Relaxed structures: In(101) on Ga2O3(010) (β-gallia structure)

The metal film is strained to fit the substrate, and the learned potential PET-MAD placed it. DFT then relaxed the substrate's upper half and the film's two nearest planes, with the rest of the film rigid.

The strained film alone (28 In atoms), relaxed in r2SCAN+rVV10:
28
Lattice="-1.3679 5.6304 0 -12.2022 0 0 0 0 29.1545" pbc="T T F"
In -6.188 0.104 15.64
In -2.891 0.926 15.608
In -11.809 1.701 15.633
In -8.507 2.49 15.644
In -5.216 3.347 15.629
In -1.901 4.118 15.614
In -10.835 4.892 15.649
In -8.004 0.661 18.277
In -4.707 1.465 18.277
In -1.41 2.247 18.256
In -10.326 3.069 18.277
In -7.045 3.881 18.267
In -3.749 4.672 18.256
In -12.674 5.468 18.271
In -0.948 0.384 20.827
In -9.859 1.189 20.827
In -6.568 1.993 20.827
In -3.277 2.797 20.827
In -12.189 3.602 20.827
In -8.898 4.406 20.827
In -5.607 5.21 20.827
In -2.959 0.79 23.526
In -11.87 1.595 23.526
In -8.58 2.399 23.526
In -5.289 3.203 23.526
In -1.998 4.008 23.526
In -10.909 4.812 23.526
In -7.618 5.616 23.526

The substrate's slab alone (24 Ga and 36 O atoms), relaxed in r2SCAN+rVV10:
60
Lattice="-1.3679 5.6304 0 -12.2022 0 0 0 0 29.1545" pbc="T T F"
O -3.879 0.575 5.5
O -0.398 1.412 5.524
O -13.172 4.216 5.524
O -9.691 5.052 5.501
O -8.747 2.581 5.566
O -4.823 3.044 5.566
Ga -2.08 0.945 5.849
Ga -7.867 1.117 5.842
Ga -5.7 4.509 5.843
Ga -11.49 4.684 5.85
Ga -11.604 1.645 7.02
Ga -1.965 3.984 7.02
O -6.508 1.296 7.074
Ga -4.653 1.963 7.068
Ga -8.916 3.665 7.067
O -7.061 4.332 7.073
O -10.246 0.399 7.186
O -2.647 2.23 7.177
O -10.922 3.399 7.177
O -3.324 5.229 7.186
O -4.141 0.622 8.649
Ga -2.152 0.874 8.649
Ga -7.489 1.15 8.649
O -12.513 1.46 8.649
O -8.727 2.498 8.649
O -4.843 3.133 8.649
O -1.057 4.171 8.649
Ga -6.082 4.481 8.649
Ga -11.418 4.756 8.649
O -9.429 5.008 8.649
Ga -11.514 1.659 10.142
Ga -4.63 1.939 10.11
Ga -8.941 3.692 10.109
Ga -2.055 3.969 10.142
O -10.326 0.269 10.191
O -6.466 1.36 10.161
O -2.642 2.198 10.19
O -10.929 3.432 10.19
O -7.104 4.27 10.161
O -3.245 5.36 10.19
O -4.137 0.576 11.609
O -8.741 2.419 11.593
O -4.829 3.21 11.594
O -9.433 5.053 11.609
O -12.474 1.526 11.739
O -1.097 4.102 11.741
Ga -2.127 0.873 11.775
Ga -7.39 1.171 11.786
Ga -6.181 4.458 11.785
Ga -11.444 4.754 11.776
Ga -4.712 1.861 12.923
Ga -8.859 3.767 12.922
Ga -11.105 1.698 12.95
Ga -2.467 3.93 12.95
O -10.228 0.24 13.257
O -6.391 1.404 13.276
O -2.911 2.227 13.282
O -10.661 3.402 13.281
O -7.181 4.226 13.276
O -3.342 5.389 13.257

The strained film alone (28 In atoms), relaxed in r2SCAN+rVV10:
28
Lattice="-1.3679 5.6304 0 -12.2022 0 0 0 0 29.1545" pbc="T T F"
In -3.028 0.175 15.624
In -11.939 0.98 15.624
In -8.649 1.784 15.624
In -5.358 2.588 15.624
In -2.067 3.393 15.624
In -10.978 4.197 15.624
In -7.687 5.001 15.624
In -4.961 0.599 18.27
In -1.67 1.403 18.27
In -10.581 2.208 18.27
In -7.29 3.012 18.27
In -3.999 3.816 18.27
In -12.911 4.621 18.27
In -9.62 5.425 18.27
In -10.237 0.257 20.827
In -6.946 1.061 20.827
In -3.656 1.866 20.827
In -12.567 2.67 20.827
In -9.276 3.474 20.827
In -5.985 4.279 20.827
In -2.694 5.083 20.827
In -12.249 0.663 23.526
In -8.958 1.467 23.526
In -5.667 2.272 23.526
In -2.376 3.076 23.526
In -11.287 3.88 23.526
In -7.996 4.685 23.526
In -4.705 5.489 23.526
